Relaxed surfaces of TiCo4Al3 (I4/mmm)

Miller indices refer to the conventional cell with roughly a = 4.1 Å, c = 11.6 Å. A slab's termination, or an adsorbate's site, needn't be the most stable one. Unless it was free, the lattice is the bulk crystal's, which may come from another functional.

A (100) slab (18 Al, 24 Co and 6 Ti atoms), relaxed in r2SCAN:
48
Lattice="4.0957 0 0 0 11.3003 0 0 0 24.9392" pbc="T T F"
Al 0 2.845 7.306
Al 0 5.65 7.348
Al 0 8.455 7.306
Ti 0 0 7.37
Co 2.048 1.469 7.438
Co 2.048 4.22 7.392
Co 2.048 7.08 7.392
Co 2.048 9.832 7.438
Al 2.048 0 9.386
Co 0 1.412 9.404
Al 2.048 2.815 9.418
Co 0 4.219 9.419
Ti 2.048 5.65 9.357
Co 0 7.081 9.419
Al 2.048 8.485 9.418
Co 0 9.888 9.404
Ti 0 0 11.443
Co 2.048 1.421 11.446
Al 0 5.65 11.441
Co 2.048 9.879 11.446
Al 0 2.846 11.455
Co 2.048 4.226 11.456
Co 2.048 7.074 11.456
Al 0 8.454 11.455
Al 2.048 0 13.498
Co 0 1.424 13.484
Al 2.048 2.804 13.485
Co 0 4.229 13.493
Ti 2.048 5.65 13.497
Co 0 7.071 13.493
Al 2.048 8.496 13.485
Co 0 9.876 13.484
Co 2.048 1.431 15.521
Al 0 2.835 15.521
Co 2.048 4.238 15.536
Co 2.048 7.063 15.535
Al 0 8.465 15.521
Co 2.048 9.869 15.521
Ti 0 0 15.582
Al 0 5.65 15.553
Co 0 1.43 17.548
Co 0 4.182 17.501
Co 0 7.119 17.501
Co 0 9.87 17.547
Al 2.048 0 17.591
Al 2.048 2.805 17.633
Ti 2.048 5.65 17.569
Al 2.048 8.495 17.633

A (114) slab (18 Al, 24 Co and 6 Ti atoms), relaxed in r2SCAN:
48
Lattice="5.7922 0 0 2.8961 8.0916 0 0 0 24.8411" pbc="T T F"
Al 2.896 1.829 7.288
Ti 5.792 1.846 7.34
Al 5.792 5.827 7.323
Al 2.896 5.905 7.344
Co 4.362 7.895 7.407
Co 7.223 7.895 7.407
Co 1.482 3.851 7.451
Co 4.31 3.851 7.451
Co 1.433 1.817 9.388
Co 4.359 1.817 9.388
Al 2.896 3.802 9.396
Al 5.792 3.842 9.395
Co 4.338 5.837 9.407
Co 7.247 5.837 9.407
Al 2.896 7.872 9.376
Ti 5.792 7.868 9.362
Al 5.792 1.747 11.391
Al 2.896 1.773 11.419
Co 1.446 3.773 11.402
Co 4.346 3.773 11.402
Ti 2.896 5.816 11.413
Al 5.792 5.817 11.413
Co 4.342 7.846 11.425
Co 7.242 7.846 11.425
Co 1.446 1.716 13.416
Co 4.346 1.716 13.416
Al 2.896 3.746 13.428
Ti 5.792 3.746 13.428
Co 4.342 5.789 13.439
Co 7.243 5.789 13.439
Al 5.792 7.79 13.422
Al 2.896 7.816 13.45
Co 1.442 3.725 15.434
Co 4.351 3.725 15.434
Al 2.896 5.72 15.446
Al 5.792 5.76 15.445
Ti 2.896 1.694 15.479
Al 5.792 1.69 15.465
Co 4.329 7.745 15.453
Co 7.255 7.745 15.453
Co 1.466 1.668 17.434
Co 4.326 1.668 17.434
Co 4.378 5.711 17.39
Co 7.206 5.711 17.39
Al 2.896 3.735 17.518
Al 5.792 3.657 17.497
Ti 2.896 7.717 17.501
Al 5.792 7.733 17.553

A (101) slab (18 Al, 24 Co and 6 Ti atoms), relaxed in r2SCAN:
48
Lattice="4.0957 0 0 0 12.0196 0 0 0 26.2517" pbc="T T F"
Ti 0 11.877 7.511
Co 2.048 1.301 7.955
Co 0 7.537 8.033
Al 0 2.647 8.244
Al 2.048 8.879 8.218
Co 2.048 3.94 8.771
Co 0 9.976 8.867
Al 0 5.31 9.22
Al 2.048 11.305 9.308
Co 2.048 6.698 9.649
Co 0 0.606 9.755
Al 2.048 1.935 10.255
Al 0 7.951 10.352
Co 0 3.267 10.679
Co 2.048 9.288 10.728
Ti 2.048 4.627 11.109
Ti 0 10.618 11.243
Co 0 5.937 11.674
Co 2.048 11.962 11.698
Al 2.048 7.285 12.15
Al 0 1.279 12.178
Co 2.048 2.583 12.617
Co 0 8.585 12.694
Al 0 3.916 13.095
Al 2.048 9.926 13.157
Co 2.048 5.258 13.558
Co 0 11.26 13.635
Al 2.048 0.544 14.074
Al 0 6.558 14.102
Co 0 1.881 14.553
Co 2.048 7.905 14.578
Ti 2.048 3.225 15.009
Ti 0 9.215 15.143
Co 0 4.555 15.523
Co 2.048 10.575 15.573
Al 2.048 5.892 15.899
Al 0 11.908 15.997
Co 2.048 1.217 16.497
Co 0 7.144 16.603
Al 0 2.538 16.944
Al 2.048 8.533 17.032
Co 2.048 3.867 17.384
Co 0 9.903 17.481
Al 0 4.963 18.034
Al 2.048 11.195 18.008
Co 2.048 6.305 18.219
Co 0 0.521 18.296
Ti 2.048 1.967 18.74

A (116) slab (21 Al, 28 Co and 7 Ti atoms, net moment 2.8 μB), relaxed in r2SCAN with the first 20 atoms held:
56
Lattice="5.7922 0 0 0 10.3639 0 0 0 25.3866" pbc="T T F"
Co 1.448 1.741 10.908
Co 4.344 1.741 10.908
Al 0 3.733 11.315
Ti 2.896 3.733 11.315
Co 1.448 5.724 11.721
Co 4.344 5.724 11.721
Al 0 7.712 12.121
Al 2.896 7.69 12.087
Co 1.448 9.677 12.487
Co 4.344 9.677 12.487
Ti 0 1.305 12.893
Al 2.896 1.305 12.893
Co 1.448 3.297 13.3
Co 4.344 3.297 13.3
Al 0 5.262 13.666
Al 2.896 5.284 13.7
Co 1.448 7.249 14.066
Co 4.344 7.249 14.066
Al 0 9.241 14.472
Ti 2.896 9.241 14.472
Al 0 4.715 7.429
Al 2.896 4.763 7.469
Co 1.426 6.608 7.838
Co 4.366 6.608 7.838
Al 0 8.597 8.063
Ti 2.896 8.608 8.12
Co 1.425 0.142 8.644
Co 4.367 0.142 8.644
Al 0 2.146 8.9
Al 2.896 2.108 8.875
Co 1.453 4.108 9.309
Co 4.34 4.108 9.309
Ti 0 6.168 9.74
Al 2.896 6.161 9.752
Co 1.461 8.153 10.138
Co 4.331 8.153 10.138
Al 0 10.097 10.529
Al 2.896 10.136 10.542
Co 1.441 0.879 14.866
Co 4.351 0.879 14.866
Al 2.896 2.837 15.245
Al 0 2.884 15.26
Co 1.477 4.829 15.638
Co 4.315 4.829 15.638
Ti 0 6.833 16.031
Al 2.896 6.853 16.048
Co 1.441 8.81 16.511
Co 4.351 8.81 16.511
Al 0 0.451 16.861
Al 2.896 0.513 16.876
Co 1.428 2.502 17.158
Co 4.365 2.502 17.158
Ti 2.896 4.457 17.593
Al 0 4.461 17.665
Co 1.325 6.611 17.97
Co 4.467 6.611 17.97
